Relaxed point defects in Hf3TiO8 (P-1)

Each is one defect in a periodic cell, named by the atoms that it adds and removes. Nearby atoms may have rearranged, and its site needn't be the most stable one. Unless it was free, the lattice is the bulk crystal's, which may come from another functional.

Co in place of one Hf atom (CoHf23O64Ti8, charge +1, atomic moments summing to 1.9 μB), loosely relaxed in r2SCAN:
96
Lattice="1.7164 -10.3785 -0.0074 -9.2295 -5.2284 0.0051 0.9972 -5.0406 -10.205" pbc="T T T"
Hf -3.205 -16.953 -9.989
Hf 0.984 -11.789 -9.964
Hf -4.051 -11.739 -9.992
Hf 0.16 -6.604 -10.031
O -4.86 -13.587 -9.403
O -5.664 -8.48 -9.362
O 0.227 -13.655 -9.319
O -0.664 -8.452 -9.283
O -7.194 -15.366 -8.96
O -2.146 -15.313 -8.971
O -8.071 -10.172 -9.005
O -3.02 -10.145 -8.997
O -7.536 -12.738 -8.854
O -2.541 -12.69 -8.872
O -6.685 -17.933 -8.805
O -3.384 -7.507 -8.842
O -5.383 -11.077 -8.585
O -4.491 -16.251 -8.543
O -0.277 -11.1 -8.483
O -1.138 -5.888 -8.515
Hf -3.672 -14.366 -7.9
Hf -4.53 -9.225 -7.867
Hf 1.402 -14.389 -7.847
Hf 0.514 -9.202 -7.849
Ti -5.994 -16.545 -7.415
Ti -6.882 -11.402 -7.405
Ti -1.775 -11.375 -7.359
Ti -2.644 -6.156 -7.444
O -5.348 -14.764 -6.773
O -0.286 -14.77 -6.743
O -6.219 -9.61 -6.737
O -1.165 -9.601 -6.725
O -2.56 -15.649 -6.385
O -3.039 -13.052 -6.397
O -3.423 -10.477 -6.378
O -3.97 -7.892 -6.37
O 1.121 -7.848 -6.393
O 0.782 -5.287 -6.375
O 1.964 -13.077 -6.29
O 1.647 -10.452 -6.308
O -4.965 -17.34 -6.061
O -5.795 -12.162 -6.078
O -1.643 -6.959 -6.059
O -0.74 -12.136 -6.004
Hf -6.572 -14.025 -5.306
Hf -1.507 -14.006 -5.323
Hf -7.431 -8.856 -5.264
Hf -2.416 -8.826 -5.301
Hf -4.092 -11.806 -4.911
Hf -4.951 -6.638 -4.948
Hf 0.061 -6.602 -4.892
Hf 1.035 -11.811 -4.795
O -4.846 -13.683 -4.168
O -0.679 -8.495 -4.156
O -5.724 -8.484 -4.145
O -1.508 -3.286 -4.106
O -3.987 -4.974 -3.85
O -7.13 -15.388 -3.771
O -7.612 -12.793 -3.834
O -2.56 -12.783 -3.815
O -8.161 -10.168 -3.827
O -3.09 -10.172 -3.841
O -3.426 -7.565 -3.842
O -8.406 -7.503 -3.608
O -5.355 -11.055 -3.482
O -0.276 -11.021 -3.453
O -6.232 -5.825 -3.469
O -1.178 -5.877 -3.443
Ti -3.718 -14.412 -2.835
Ti -4.719 -9.285 -2.781
Ti 0.337 -9.282 -2.776
Ti -0.521 -4.081 -2.705
Hf -7.028 -11.476 -2.356
Co -7.716 -5.981 -2.431
Hf -1.99 -11.412 -2.344
Hf -2.861 -6.255 -2.339
O -5.385 -14.778 -1.774
O -6.252 -9.571 -1.697
O -1.175 -9.554 -1.682
O -2.13 -4.391 -1.693
O -3.179 -13.128 -1.382
O -4.054 -7.93 -1.368
O 1.665 -10.611 -1.339
O 1.028 -8.006 -1.341
O -4.468 -5.311 -1.284
O -3.531 -10.499 -1.249
O 0.675 -5.395 -1.243
O -0.005 -2.967 -1.203
O -6.945 -6.918 -1.146
O -5.891 -12.249 -0.903
O -0.876 -12.176 -0.866
O -1.731 -6.999 -0.856
Hf -6.657 -14.14 -0.227
Hf -7.591 -8.964 -0.241
Hf -2.481 -8.873 -0.213
Hf -3.335 -3.689 -0.202

Co in place of one Hf atom (CoHf23O64Ti8, charge +3), loosely relaxed in r2SCAN:
96
Lattice="1.7164 -10.3785 -0.0074 -9.2295 -5.2284 0.0051 0.9972 -5.0406 -10.205" pbc="T T T"
Hf -3.175 -16.938 -10.004
Hf 0.986 -11.769 -9.982
Hf -4.075 -11.734 -10.009
Hf 0.11 -6.493 -9.965
O -4.833 -13.633 -9.406
O -5.638 -8.456 -9.352
O -0.543 -8.45 -9.427
O 0.247 -13.644 -9.32
O -7.158 -15.34 -9.002
O -2.118 -15.326 -8.959
O -8.068 -10.119 -8.971
O -2.971 -10.147 -8.999
O -7.538 -12.701 -8.929
O -2.532 -12.698 -8.867
O -3.331 -7.517 -8.847
O -6.7 -17.896 -8.738
O -5.325 -11.088 -8.553
O -4.451 -16.257 -8.523
O -0.274 -11.097 -8.497
O -1.137 -5.869 -8.502
Hf -3.641 -14.365 -7.886
Hf -4.481 -9.212 -7.882
Hf 0.529 -9.22 -7.887
Hf 1.38 -14.371 -7.812
Ti -5.956 -16.498 -7.452
Ti -6.842 -11.439 -7.454
Ti -1.808 -11.357 -7.413
Ti -2.698 -6.165 -7.411
O -5.34 -14.754 -6.777
O -6.176 -9.634 -6.794
O -1.19 -9.569 -6.803
O -0.309 -14.777 -6.729
O -2.575 -15.654 -6.371
O -3.021 -13.046 -6.394
O -3.419 -10.472 -6.385
O -3.976 -7.862 -6.377
O 1.134 -7.891 -6.42
O 0.824 -5.348 -6.432
O 1.63 -10.486 -6.348
O 1.943 -13.176 -6.129
O -5.805 -12.171 -6.074
O -1.641 -6.972 -6.074
O -5.018 -17.363 -6.036
O -0.75 -12.098 -5.988
Hf -7.352 -8.969 -5.381
Hf -6.568 -14.067 -5.291
Hf -1.531 -14.021 -5.301
Hf -2.417 -8.836 -5.319
Hf 0.104 -6.676 -4.974
Hf -4.095 -11.822 -4.921
Hf 0.925 -11.804 -4.872
Hf -5.016 -6.639 -4.922
O -4.837 -13.702 -4.18
O -0.659 -8.551 -4.206
O -5.801 -8.482 -4.137
O -1.474 -3.311 -4.119
O -8.202 -10.184 -3.889
O -3.092 -10.189 -3.853
O -7.118 -15.452 -3.797
O -7.611 -12.815 -3.829
O -2.557 -12.798 -3.806
O -3.498 -7.632 -3.829
O -3.992 -5.006 -3.84
O -5.369 -11.049 -3.497
O -1.247 -6.016 -3.505
O -0.266 -11.035 -3.43
O -6.257 -5.85 -3.37
Ti -3.732 -14.408 -2.818
Ti -4.707 -9.286 -2.807
Ti 0.353 -9.275 -2.785
O -8.548 -7.375 -2.849
Ti -0.653 -4.39 -2.831
Hf -7.04 -11.454 -2.352
Hf -1.993 -11.406 -2.35
Hf -2.958 -6.326 -2.319
Co -7.73 -5.873 -2.263
O -5.354 -14.663 -1.723
O -6.257 -9.555 -1.721
O -1.157 -9.538 -1.692
O -2.114 -4.458 -1.697
O 0.103 -2.811 -1.679
O -3.151 -13.107 -1.371
O -4.061 -7.929 -1.361
O -3.521 -10.479 -1.251
O 1.678 -10.526 -1.273
O 1.032 -7.934 -1.335
O -4.468 -5.295 -1.269
O 0.611 -5.298 -1.279
O -5.91 -12.166 -0.857
O -0.839 -12.173 -0.888
O -1.737 -6.999 -0.865
O -6.914 -6.859 -0.935
Hf -7.504 -8.891 -0.255
Hf -6.654 -14.068 -0.18
Hf -2.462 -8.87 -0.206
Hf -3.316 -3.68 -0.213

Co in place of one Hf atom (CoHf23O64Ti8, charge -3, atomic moments summing to 2 μB), loosely relaxed in r2SCAN:
96
Lattice="1.7164 -10.3785 -0.0074 -9.2295 -5.2284 0.0051 0.9972 -5.0406 -10.205" pbc="T T T"
Hf -3.19 -16.955 -9.982
Hf -4.038 -11.767 -9.985
Hf 1.007 -11.753 -9.98
Hf 0.154 -6.561 -9.974
O -4.801 -13.657 -9.34
O 0.26 -13.634 -9.322
O -5.652 -8.469 -9.348
O -0.63 -8.441 -9.326
O -7.17 -15.355 -8.974
O -2.113 -15.323 -8.962
O -8.008 -10.152 -8.988
O -2.974 -10.132 -8.978
O -2.498 -12.711 -8.86
O -6.66 -17.919 -8.84
O -7.556 -12.738 -8.829
O -3.355 -7.507 -8.832
O -4.452 -16.286 -8.515
O -5.298 -11.085 -8.523
O -0.271 -11.067 -8.518
O -1.147 -5.865 -8.536
Hf -3.671 -14.421 -7.87
Hf -4.522 -9.214 -7.861
Hf 0.536 -9.196 -7.862
Hf 1.451 -14.37 -7.821
Ti -6.009 -16.615 -7.371
Ti -6.841 -11.254 -7.37
Ti -1.82 -11.344 -7.422
Ti -2.65 -6.136 -7.441
O -5.363 -14.779 -6.762
O -0.304 -14.745 -6.767
O -6.229 -9.594 -6.777
O -1.177 -9.567 -6.758
O 0.706 -5.374 -6.473
O -2.555 -15.67 -6.377
O -3.111 -13.078 -6.386
O 1.95 -13.005 -6.397
O -3.426 -10.485 -6.366
O 1.63 -10.477 -6.386
O -3.97 -7.906 -6.36
O 1.067 -7.939 -6.33
O -4.948 -17.315 -6.066
O -1.656 -6.938 -6.074
O -5.848 -12.15 -6.031
O -0.797 -12.14 -6.046
Hf -6.594 -14.053 -5.306
Hf -1.567 -14.018 -5.32
Hf -2.409 -8.821 -5.299
Co -7.42 -8.774 -5.241
Hf -4.124 -11.821 -4.896
Hf 0.959 -11.845 -4.918
Hf -4.969 -6.651 -4.899
Hf 0.098 -6.604 -4.924
O -4.872 -13.699 -4.187
O -0.706 -8.468 -4.186
O -1.575 -3.319 -4.18
O -5.697 -8.512 -4.124
O -7.253 -15.423 -3.871
O -3.963 -4.987 -3.853
O -7.609 -12.808 -3.813
O -2.569 -12.756 -3.841
O -8.163 -10.221 -3.838
O -3.11 -10.164 -3.841
O -3.395 -7.554 -3.837
O -8.551 -7.653 -3.734
O -0.318 -11.063 -3.49
O -6.219 -5.915 -3.457
O -1.176 -5.845 -3.493
O -5.349 -11.089 -3.435
Ti -0.445 -4.073 -2.864
Ti -3.835 -14.496 -2.793
Ti -4.732 -9.284 -2.798
Ti 0.36 -9.284 -2.809
Hf -7.069 -11.437 -2.354
Hf -1.994 -11.417 -2.35
Hf -2.839 -6.222 -2.353
Hf -7.914 -6.272 -2.338
O -5.398 -14.767 -1.696
O -6.259 -9.569 -1.683
O -1.207 -9.556 -1.688
O -2.047 -4.358 -1.712
O -3.154 -13.116 -1.352
O -4.012 -7.939 -1.365
O 1.499 -10.485 -1.255
O 1.023 -7.883 -1.33
O 0.164 -2.722 -1.321
O -3.526 -10.51 -1.224
O -4.388 -5.32 -1.246
O 0.634 -5.279 -1.245
O -5.896 -12.186 -0.877
O -0.844 -12.176 -0.883
O -6.756 -7.003 -0.86
O -1.708 -6.983 -0.87
Hf -3.309 -3.686 -0.252
Hf -6.655 -14.077 -0.249
Hf -7.528 -8.892 -0.206
Hf -2.45 -8.88 -0.225

Co in place of one Hf atom (CoHf23O64Ti8, charge -2, atomic moments summing to 3 μB), relaxed in r2SCAN:
96
Lattice="1.7164 -10.3785 -0.0074 -9.2295 -5.2284 0.0051 0.9972 -5.0406 -10.205" pbc="T T T"
Hf -3.197 -16.954 -9.981
Hf -4.037 -11.768 -9.987
Hf 1.005 -11.757 -9.984
Hf 0.152 -6.563 -9.974
O -5.651 -8.477 -9.358
O -4.796 -13.657 -9.336
O 0.263 -13.644 -9.335
O -0.629 -8.448 -9.33
O -7.177 -15.36 -8.971
O -2.119 -15.321 -8.958
O -8.008 -10.158 -8.984
O -2.973 -10.135 -8.979
O -6.66 -17.927 -8.857
O -7.556 -12.744 -8.834
O -2.489 -12.703 -8.844
O -3.36 -7.508 -8.843
O -4.455 -16.29 -8.515
O -5.301 -11.09 -8.518
O -0.275 -11.075 -8.51
O -1.14 -5.875 -8.524
Hf -3.672 -14.424 -7.862
Hf -4.523 -9.217 -7.868
Hf 0.54 -9.19 -7.864
Hf 1.449 -14.375 -7.821
Ti -6.007 -16.619 -7.367
Ti -6.832 -11.261 -7.37
Ti -1.805 -11.349 -7.421
Ti -2.648 -6.141 -7.437
O -0.309 -14.746 -6.766
O -6.219 -9.603 -6.767
O -1.174 -9.572 -6.757
O -5.355 -14.791 -6.744
O 0.713 -5.344 -6.453
O -2.552 -15.677 -6.366
O -3.108 -13.082 -6.379
O 1.947 -12.993 -6.407
O -3.414 -10.487 -6.372
O 1.628 -10.462 -6.375
O -3.962 -7.905 -6.367
O 1.068 -7.92 -6.337
O -4.949 -17.326 -6.072
O -0.798 -12.133 -6.056
O -1.649 -6.944 -6.065
O -5.835 -12.165 -6.028
Hf -6.602 -14.046 -5.312
Hf -1.567 -14.023 -5.316
Co -7.431 -8.799 -5.269
Hf -2.416 -8.82 -5.307
Hf -4.115 -11.813 -4.902
Hf 0.972 -11.842 -4.921
Hf -4.982 -6.656 -4.9
Hf 0.103 -6.58 -4.93
O -4.873 -13.702 -4.154
O -0.7 -8.478 -4.156
O -1.581 -3.304 -4.175
O -5.707 -8.509 -4.124
O -7.273 -15.395 -3.85
O -7.617 -12.802 -3.819
O -2.569 -12.751 -3.845
O -8.161 -10.208 -3.836
O -3.101 -10.16 -3.847
O -3.4 -7.55 -3.841
O -3.984 -4.972 -3.839
O -8.552 -7.636 -3.74
O -0.307 -11.04 -3.478
O -6.224 -5.896 -3.453
O -1.178 -5.844 -3.496
O -5.34 -11.084 -3.438
Ti -0.449 -4.068 -2.862
Ti -3.854 -14.49 -2.792
Ti -4.739 -9.279 -2.807
Ti 0.335 -9.276 -2.818
Hf -7.064 -11.431 -2.36
Hf -1.999 -11.425 -2.352
Hf -2.84 -6.22 -2.351
Hf -7.919 -6.282 -2.334
O -5.385 -14.763 -1.709
O -6.253 -9.57 -1.68
O -1.191 -9.543 -1.71
O -2.048 -4.357 -1.713
O -3.158 -13.137 -1.384
O -4.008 -7.938 -1.358
O 1.017 -7.913 -1.368
O 1.504 -10.484 -1.256
O 0.164 -2.73 -1.326
O -3.502 -10.518 -1.218
O -4.395 -5.318 -1.249
O 0.641 -5.292 -1.243
O -5.905 -12.192 -0.878
O -0.853 -12.171 -0.879
O -6.758 -7.003 -0.856
O -1.709 -6.984 -0.867
Hf -6.659 -14.082 -0.239
Hf -7.526 -8.897 -0.201
Hf -2.453 -8.879 -0.216
Hf -3.309 -3.691 -0.247

Co in place of one Hf atom (CoHf23O64Ti8, atomic moments summing to 1 μB), loosely relaxed in r2SCAN:
96
Lattice="1.7164 -10.3785 -0.0074 -9.2295 -5.2284 0.0051 0.9972 -5.0406 -10.205" pbc="T T T"
Hf 0.986 -11.722 -10.065
Hf -3.206 -16.955 -9.989
Hf -4 -11.729 -9.973
Hf 0.168 -6.577 -10.017
O 0.24 -13.634 -9.372
O -4.877 -13.63 -9.332
O -5.66 -8.466 -9.323
O -0.609 -8.415 -9.333
O -7.18 -15.254 -9.214
O -2.131 -15.326 -8.984
O -8.016 -10.169 -8.976
O -2.952 -10.12 -8.973
O -7.425 -12.743 -8.898
O -3.348 -7.506 -8.853
O -6.698 -17.881 -8.841
O -2.542 -12.726 -8.847
O -4.458 -16.276 -8.504
O -5.289 -11.084 -8.488
O -0.25 -11.071 -8.542
O -1.118 -5.871 -8.541
Hf 0.601 -9.212 -7.957
Hf 1.388 -14.368 -7.896
Hf -4.489 -9.202 -7.863
Hf -3.643 -14.416 -7.842
Ti -5.978 -16.585 -7.422
Ti -6.811 -11.344 -7.39
Ti -1.765 -11.295 -7.413
Ti -2.637 -6.155 -7.448
O -5.347 -14.778 -6.752
O -0.301 -14.76 -6.775
O -1.135 -9.579 -6.769
O -6.184 -9.594 -6.728
O 1.135 -7.849 -6.457
O -2.55 -15.665 -6.383
O 1.966 -13.066 -6.373
O -3.403 -10.48 -6.377
O 1.647 -10.476 -6.439
O -3.962 -7.892 -6.37
O 0.784 -5.267 -6.394
O -3.106 -13.082 -6.346
O -4.963 -17.354 -6.058
O -0.772 -12.137 -6.067
O -1.625 -6.969 -6.11
O -5.821 -12.136 -6.014
Hf -6.602 -14.039 -5.314
Hf -1.527 -14.013 -5.298
Hf -7.454 -8.857 -5.295
Hf -2.429 -8.839 -5.297
Hf -4.095 -11.796 -4.878
Hf 0.943 -11.831 -4.91
Hf -4.948 -6.63 -4.899
Hf 0.072 -6.611 -4.942
O -0.685 -8.498 -4.193
O -1.543 -3.293 -4.158
O -4.902 -13.677 -4.134
O -5.755 -8.486 -4.095
O -7.273 -15.406 -3.875
O -8.125 -10.219 -3.881
O -3.098 -10.182 -3.854
O -3.382 -7.515 -3.884
O -7.64 -12.808 -3.836
O -2.579 -12.77 -3.82
O -8.485 -7.632 -3.781
O -3.992 -4.955 -3.842
O -1.221 -5.846 -3.566
O -0.311 -11.046 -3.481
O -6.21 -5.88 -3.455
O -5.392 -11.044 -3.381
Ti -3.847 -14.472 -2.8
Ti 0.331 -9.29 -2.824
Ti -0.455 -4.157 -2.734
Ti -4.897 -9.323 -2.634
Hf -2.018 -11.409 -2.365
Hf -2.855 -6.22 -2.384
Hf -7.131 -11.478 -2.314
Hf -7.885 -6.297 -2.336
O -5.368 -14.794 -1.681
O -1.207 -9.541 -1.725
O -2.055 -4.35 -1.72
O -6.423 -9.52 -1.565
O 0.409 -5.482 -1.493
O -3.163 -13.112 -1.361
O 1.036 -7.979 -1.363
O -4.085 -7.948 -1.353
O 1.521 -10.538 -1.282
O 0.303 -2.835 -1.252
O -3.57 -10.493 -1.249
O -4.394 -5.302 -1.248
O -5.923 -12.203 -0.864
O -0.829 -12.169 -0.906
O -1.785 -6.988 -0.872
O -6.751 -6.994 -0.807
Hf -6.64 -14.104 -0.233
Hf -2.477 -8.875 -0.237
Hf -3.312 -3.668 -0.241
Co -7.402 -8.587 -0.07

Co in place of one Hf atom (CoHf23O64Ti8, charge +2, atomic moments summing to 1 μB), loosely relaxed in r2SCAN:
96
Lattice="1.7164 -10.3785 -0.0074 -9.2295 -5.2284 0.0051 0.9972 -5.0406 -10.205" pbc="T T T"
Hf -3.136 -16.946 -10.002
Hf -4.015 -11.766 -10.02
Hf 1.006 -11.764 -10.008
Hf 0.144 -6.549 -10.027
O -4.807 -13.619 -9.309
O 0.282 -13.647 -9.344
O -5.658 -8.429 -9.253
O -0.582 -8.443 -9.342
O -7.149 -15.363 -8.991
O -2.079 -15.328 -8.966
O -7.99 -10.179 -9.008
O -2.93 -10.133 -9.018
O -7.503 -12.767 -8.859
O -2.487 -12.704 -8.844
O -3.297 -7.52 -8.843
O -6.692 -17.913 -8.721
O -4.424 -16.245 -8.53
O -0.268 -11.108 -8.507
O -5.313 -10.974 -8.454
O -1.083 -5.863 -8.503
Hf -4.337 -9.172 -7.954
Hf -3.608 -14.382 -7.872
Hf 1.452 -14.377 -7.882
Hf 0.508 -9.258 -7.869
Ti -6.805 -11.582 -7.553
Ti -5.935 -16.493 -7.485
Ti -1.787 -11.401 -7.4
Ti -2.617 -6.111 -7.434
O -5.294 -14.797 -6.719
O -0.256 -14.772 -6.741
O -1.179 -9.615 -6.741
O 0.905 -5.442 -6.563
O -7.14 -9.747 -6.461
O -2.538 -15.689 -6.383
O -3.037 -13.065 -6.377
O 1.674 -10.559 -6.391
O -3.443 -10.483 -6.404
O 1.093 -7.951 -6.375
O -4.014 -7.948 -6.365
O -5.09 -17.464 -6.065
O 1.883 -13.347 -6.065
O -5.798 -12.192 -6.116
O -0.739 -12.162 -6.054
O -1.636 -6.967 -6.067
Hf -6.586 -14.063 -5.3
Hf -1.529 -14.038 -5.291
Hf -2.418 -8.839 -5.303
Co -7.607 -8.583 -5.058
Hf -4.102 -11.828 -4.922
Hf 0.932 -11.788 -4.869
Hf -5.025 -6.654 -4.938
Hf 0.073 -6.637 -4.884
O -5.867 -8.511 -4.209
O -4.891 -13.669 -4.145
O -0.702 -8.465 -4.142
O -1.586 -3.257 -4.076
O -8.217 -10.029 -4.025
O -3.094 -10.181 -3.867
O -3.954 -5 -3.852
O -7.298 -15.349 -3.837
O -2.585 -12.791 -3.824
O -7.604 -12.721 -3.84
O -8.451 -7.557 -3.752
O -3.532 -7.616 -3.83
O -5.35 -11.035 -3.493
O -0.32 -11.022 -3.463
O -1.13 -5.869 -3.461
O -6.226 -5.838 -3.494
Ti -4.747 -9.263 -2.869
Ti -3.807 -14.461 -2.817
Ti 0.333 -9.273 -2.765
Ti -0.498 -4.054 -2.795
Hf -2.016 -11.418 -2.357
Hf -2.862 -6.25 -2.359
Hf -6.995 -11.444 -2.331
Hf -7.867 -6.206 -2.309
O -5.342 -14.735 -1.675
O -6.228 -9.545 -1.727
O -1.186 -9.543 -1.699
O -2.032 -4.385 -1.706
O -3.146 -13.111 -1.358
O 1.513 -10.457 -1.273
O -4.016 -7.911 -1.348
O 1.061 -7.909 -1.337
O -4.385 -5.302 -1.273
O 0.68 -5.286 -1.303
O 0.175 -2.715 -1.346
O -3.527 -10.485 -1.246
O -5.881 -12.174 -0.851
O -0.843 -12.158 -0.886
O -1.702 -6.981 -0.873
O -6.754 -6.981 -0.834
Hf -7.492 -8.904 -0.251
Hf -3.27 -3.681 -0.275
Hf -6.614 -14.084 -0.22
Hf -2.451 -8.868 -0.231

F in place of one O atom (FHf24O63Ti8, charge +1), loosely relaxed in HSE06:
96
Lattice="1.7164 -10.3785 -0.0074 -9.2295 -5.2284 0.0051 0.9972 -5.0406 -10.205" pbc="T T T"
Hf -3.19 -16.966 -9.993
Hf 0.981 -11.775 -9.99
Hf 0.149 -6.561 -9.985
Hf -3.928 -11.755 -9.918
O 0.243 -13.655 -9.351
O -4.806 -13.619 -9.361
O -5.659 -8.459 -9.332
O -0.591 -8.449 -9.348
O -7.186 -15.366 -8.961
O -2.151 -15.328 -8.974
O -8.031 -10.169 -8.965
O -7.51 -12.729 -8.863
O -2.955 -10.137 -8.942
O -6.691 -17.921 -8.848
O -2.481 -12.705 -8.83
O -3.352 -7.516 -8.846
O -4.484 -16.274 -8.519
O -5.312 -11.081 -8.55
O -0.279 -11.079 -8.494
O -1.137 -5.894 -8.504
Hf -3.671 -14.409 -7.868
Hf 1.389 -14.397 -7.873
Hf -4.507 -9.207 -7.867
Hf 0.523 -9.202 -7.858
Ti -5.974 -16.57 -7.413
Ti -6.82 -11.36 -7.424
Ti -1.777 -11.333 -7.395
Ti -2.643 -6.158 -7.41
O -0.307 -14.784 -6.75
O -6.195 -9.618 -6.752
O -5.356 -14.804 -6.75
O -1.152 -9.594 -6.726
O -2.553 -15.675 -6.37
O -3.098 -13.088 -6.374
O 1.956 -13.066 -6.387
O -3.399 -10.483 -6.365
O 1.641 -10.465 -6.371
O -3.949 -7.892 -6.366
O 1.102 -7.871 -6.386
O 0.797 -5.281 -6.376
O -4.966 -17.36 -6.066
O -5.815 -12.17 -6.079
O -0.787 -12.16 -6.062
O -1.639 -6.96 -6.061
Hf -6.6 -14.03 -5.312
Hf -1.574 -14.03 -5.31
Hf -7.458 -8.858 -5.309
Hf -2.427 -8.828 -5.294
Hf -4.101 -11.818 -4.906
Hf 0.924 -11.81 -4.936
Hf -4.962 -6.634 -4.9
Hf 0.089 -6.61 -4.917
O -4.885 -13.7 -4.135
O -5.74 -8.508 -4.147
O -0.698 -8.476 -4.146
O -1.559 -3.302 -4.15
O -8.489 -7.584 -3.854
O -7.284 -15.383 -3.837
O -7.615 -12.775 -3.844
O -2.574 -12.757 -3.846
O -8.164 -10.181 -3.839
O -3.118 -10.167 -3.839
O -3.435 -7.567 -3.826
O -3.991 -4.976 -3.824
O -5.363 -11.054 -3.461
O -0.303 -11.036 -3.473
O -1.17 -5.847 -3.469
O -6.219 -5.895 -3.433
Ti -3.871 -14.488 -2.789
Ti -4.74 -9.306 -2.791
Ti 0.293 -9.27 -2.795
Ti -0.549 -4.104 -2.815
Hf -2.003 -11.441 -2.357
Hf -7.981 -6.206 -2.43
Hf -7.053 -11.454 -2.35
Hf -2.86 -6.243 -2.342
O -5.372 -14.797 -1.685
O -1.197 -9.556 -1.715
O -6.256 -9.547 -1.694
O -2.031 -4.362 -1.701
O -3.154 -13.143 -1.375
O 1.022 -7.929 -1.375
O 0.274 -2.703 -1.357
O -4.032 -7.94 -1.344
O -3.52 -10.515 -1.247
O 1.516 -10.485 -1.246
O -4.365 -5.326 -1.208
O 0.659 -5.314 -1.231
O -5.905 -12.199 -0.879
O -0.843 -12.184 -0.884
F -6.706 -6.965 -0.89
O -1.731 -6.998 -0.865
Hf -6.657 -14.078 -0.219
Hf -7.547 -8.973 -0.172
Hf -2.47 -8.895 -0.23
Hf -3.316 -3.676 -0.22

F in place of one O atom (FHf24O63Ti8, atomic moments summing to 0.9 μB), loosely relaxed in HSE06:
96
Lattice="1.7164 -10.3785 -0.0074 -9.2295 -5.2284 0.0051 0.9972 -5.0406 -10.205" pbc="T T T"
Hf -3.197 -16.964 -9.984
Hf 0.985 -11.784 -9.984
Hf 0.148 -6.576 -9.982
Hf -3.934 -11.743 -9.911
O -4.801 -13.628 -9.369
O 0.235 -13.656 -9.348
O -0.619 -8.451 -9.338
O -5.668 -8.445 -9.33
O -7.175 -15.389 -8.956
O -2.157 -15.325 -8.971
O -8.058 -10.166 -8.982
O -6.689 -17.929 -8.852
O -7.532 -12.799 -8.942
O -2.924 -10.131 -8.938
O -3.358 -7.512 -8.854
O -2.478 -12.704 -8.827
O -5.278 -11.048 -8.625
O -4.484 -16.276 -8.513
O -0.272 -11.075 -8.498
O -1.144 -5.896 -8.504
Hf -3.679 -14.406 -7.869
Hf 1.388 -14.397 -7.863
Hf -4.533 -9.229 -7.867
Hf 0.532 -9.194 -7.867
Ti -5.986 -16.573 -7.402
Ti -6.875 -11.354 -7.444
Ti -1.777 -11.32 -7.401
Ti -2.648 -6.162 -7.41
O -5.357 -14.807 -6.753
O -0.324 -14.776 -6.763
O -6.179 -9.565 -6.717
O -1.146 -9.586 -6.728
O -2.558 -15.674 -6.367
O -3.099 -13.094 -6.372
O 1.965 -13.027 -6.407
O -3.388 -10.485 -6.366
O 1.637 -10.45 -6.375
O -3.939 -7.883 -6.374
O 1.081 -7.87 -6.381
O 0.73 -5.224 -6.337
O -0.787 -12.154 -6.066
O -1.641 -6.951 -6.058
O -4.969 -17.337 -6.047
O -5.8 -12.198 -5.988
Hf -6.585 -13.999 -5.321
Hf -1.578 -14.024 -5.311
Hf -7.449 -8.852 -5.319
Hf -2.428 -8.825 -5.3
Hf -4.121 -11.823 -4.916
Hf 0.926 -11.797 -4.945
Hf -4.959 -6.635 -4.898
Hf 0.09 -6.6 -4.921
O -1.554 -3.3 -4.16
O -4.875 -13.718 -4.107
O -5.733 -8.504 -4.134
O -0.705 -8.475 -4.146
O -8.495 -7.578 -3.865
O -7.287 -15.377 -3.835
O -7.63 -12.781 -3.829
O -2.567 -12.757 -3.846
O -8.15 -10.177 -3.822
O -3.121 -10.155 -3.836
O -3.422 -7.554 -3.836
O -3.988 -4.974 -3.822
O -0.306 -11.032 -3.481
O -1.167 -5.844 -3.469
O -5.349 -11.064 -3.432
O -6.211 -5.902 -3.426
Ti -3.866 -14.496 -2.779
Ti -4.741 -9.309 -2.784
Ti 0.294 -9.267 -2.803
Ti -0.546 -4.099 -2.823
Hf -2.006 -11.44 -2.363
Hf -7.982 -6.212 -2.436
Hf -7.053 -11.455 -2.347
Hf -2.855 -6.243 -2.342
O -5.37 -14.813 -1.671
O -6.252 -9.557 -1.692
O -1.198 -9.557 -1.714
O -2.031 -4.361 -1.705
O -3.161 -13.144 -1.376
O -4.018 -7.95 -1.361
O 1.02 -7.939 -1.37
O 0.27 -2.715 -1.388
O 1.514 -10.497 -1.252
O -3.515 -10.52 -1.242
O -4.36 -5.324 -1.21
O 0.656 -5.323 -1.224
O -5.908 -12.204 -0.877
O -0.843 -12.187 -0.896
F -6.694 -6.994 -0.925
O -1.726 -6.999 -0.867
Hf -6.659 -14.087 -0.218
Hf -7.552 -8.981 -0.171
Hf -2.473 -8.894 -0.232
Hf -3.32 -3.675 -0.219
